Relaxed structures: I4/mmm MoSi2(110) on Fm-3m Co2FeSi(111)

3 cells of MoSi2(110) on 4 of Co2FeSi(111), with [3-3-1] along [10-1]; the film is strained by +1.1% and +0.9% in the plane and −0.2% along its normal. The learned potential PET-MAD placed the film on the substrate, for up to three pairs of terminations. DFT then relaxed up to 6 Å on each side of the interface, with the rest of the substrate held and the rest of the film rigid, and the same atoms of each slab alone.

The interface (32 Co, 16 Fe, 18 Mo and 52 Si atoms), relaxed in r2SCAN+rVV10:
118
Lattice="7.9016 0 0 -3.9508 6.843 0 0 0 38.4" pbc="T T F"
Co 0 0 6.602
Co 3.951 0 6.602
Co -1.975 3.421 6.602
Co 1.975 3.421 6.602
Si 1.975 1.141 7.408
Si 5.926 1.141 7.408
Si 0 4.562 7.408
Si 3.951 4.562 7.408
Co 0 2.281 8.215
Co 3.951 2.281 8.215
Co -1.975 5.702 8.215
Co 1.975 5.702 8.215
Fe 0 0 9.021
Fe 3.951 0 9.021
Fe -1.975 3.421 9.021
Fe 1.975 3.421 9.021
Co 1.975 1.141 9.828
Co 5.926 1.141 9.828
Co 0 4.562 9.828
Co 3.951 4.562 9.828
Si 0 2.281 10.634
Si 3.951 2.281 10.634
Si -1.975 5.702 10.634
Si 1.975 5.702 10.634
Co 0 0 11.441
Co 3.951 0 11.441
Co -1.975 3.421 11.441
Co 1.975 3.421 11.441
Fe 1.975 1.141 12.247
Fe 5.926 1.141 12.247
Fe 0 4.562 12.247
Fe 3.951 4.562 12.247
Co 0 2.281 13.053
Co 3.951 2.281 13.053
Co -1.975 5.702 13.053
Co 1.975 5.702 13.053
Si -3.946 6.84 13.821
Si -1.974 3.428 13.864
Si 1.974 3.422 13.854
Si -0.005 6.838 13.864
Co 1.973 1.135 14.665
Co 5.931 1.138 14.652
Co -0.007 4.566 14.683
Co 3.954 4.567 14.665
Fe 3.956 2.278 15.424
Fe 0 2.289 15.482
Fe -1.969 5.699 15.52
Fe 1.969 5.698 15.482
Co 1.967 3.426 16.224
Co -3.946 6.84 16.153
Co -1.958 3.437 16.259
Co -0.005 6.82 16.259
Si 1.998 1.138 17.142
Si 5.916 1.146 17.099
Si 3.964 4.544 17.142
Si -0.015 4.571 17.265
Co 3.97 2.27 17.758
Co 0.025 2.307 17.888
Co 1.965 5.668 17.888
Co -1.966 5.697 18.025
Fe 7.824 0.045 18.425
Fe 2.078 3.362 18.57
Fe 4.01 0.1 18.656
Fe 5.869 3.321 18.656
Mo 0.081 4.515 20.205
Si 2.565 0.004 20.421
Si -1.159 2.135 20.406
Mo 3.97 2.27 20.448
Si 5.23 4.62 20.421
Si 1.523 6.78 20.406
Si 1.36 2.2 20.477
Si 2.726 4.566 20.477
Mo -3.879 6.802 20.749
Si -0.576 3.405 22.632
Si 0.714 5.64 22.632
Si 3.377 1.112 22.658
Mo 5.971 1.115 22.702
Mo 2.031 3.389 22.713
Si 4.677 3.363 22.658
Mo -1.86 5.636 22.686
Si 0.733 1.126 22.793
Si 3.343 5.645 22.793
Si -1.256 2.232 24.941
Si -2.551 4.527 24.942
Si -1.244 6.788 24.943
Si 1.389 6.816 24.94
Mo 4.015 2.244 24.952
Si 1.399 2.261 24.971
Mo 0.074 4.52 24.951
Si 2.693 4.501 24.972
Mo -3.873 6.798 24.969
Si 0.726 1.081 27.204
Si 3.371 1.119 27.206
Mo 5.999 1.097 27.204
Si -0.58 3.4 27.206
Mo 2.048 3.378 27.204
Si 4.677 3.362 27.204
Si 0.726 5.643 27.204
Mo -1.903 5.659 27.204
Si 3.371 5.681 27.206
Mo 4.026 2.238 29.42
Mo 0.075 4.519 29.42
Mo -3.876 6.8 29.42
Si -1.249 2.227 29.461
Si 1.4 2.253 29.462
Si -2.551 4.534 29.462
Si 2.701 4.508 29.461
Si -1.249 6.789 29.461
Si 1.4 6.815 29.462
Mo 6.006 1.099 31.594
Mo 2.056 3.379 31.594
Mo -1.895 5.66 31.594
Si 0.726 1.08 31.68
Si 3.383 1.116 31.681
Si -0.568 3.397 31.681
Si 4.677 3.361 31.68
Si 0.726 5.642 31.68
Si 3.383 5.678 31.681

The strained slab of I4/mmm MoSi2(110) alone (18 Mo and 36 Si atoms), relaxed in r2SCAN+rVV10:
54
Lattice="7.9016 0 0 -3.9508 6.843 0 0 0 25.6" pbc="T T F"
Si 5.336 0.021 7.177
Si 6.599 2.208 7.177
Si 1.385 2.302 7.177
Mo 3.991 2.255 7.247
Mo 0.041 4.536 7.247
Si 2.648 4.489 7.177
Si -2.566 4.583 7.177
Mo -3.91 6.817 7.247
Si -1.303 6.77 7.177
Si 0.688 1.096 9.395
Si 3.344 1.133 9.395
Mo 5.967 1.114 9.434
Si -0.607 3.414 9.395
Mo 2.016 3.395 9.434
Si 4.639 3.377 9.395
Mo -1.935 5.676 9.434
Si 0.688 5.658 9.395
Si 3.344 5.695 9.395
Si -1.282 2.245 11.671
Si 1.363 2.265 11.67
Mo 3.991 2.255 11.668
Si -2.588 4.546 11.67
Mo 0.04 4.536 11.668
Si 2.669 4.526 11.671
Mo -3.91 6.817 11.668
Si -1.282 6.807 11.671
Si 1.363 6.827 11.67
Si 0.693 1.096 13.917
Si 3.338 1.135 13.919
Mo 5.966 1.113 13.917
Si -0.613 3.416 13.919
Mo 2.015 3.393 13.917
Si 4.644 3.377 13.917
Mo -1.936 5.675 13.917
Si 0.693 5.658 13.917
Si 3.338 5.697 13.919
Mo 3.993 2.253 16.133
Mo 0.042 4.534 16.133
Mo -3.909 6.815 16.133
Si -1.282 2.243 16.174
Si 1.367 2.269 16.176
Si -2.584 4.55 16.176
Si 2.668 4.524 16.174
Si -1.282 6.805 16.174
Si 1.367 6.831 16.176
Mo 5.973 1.114 18.307
Mo 2.022 3.395 18.307
Mo -1.928 5.676 18.307
Si 0.693 1.095 18.393
Si 3.35 1.131 18.394
Si -0.601 3.412 18.394
Si 4.644 3.377 18.393
Si 0.693 5.657 18.393
Si 3.35 5.693 18.394
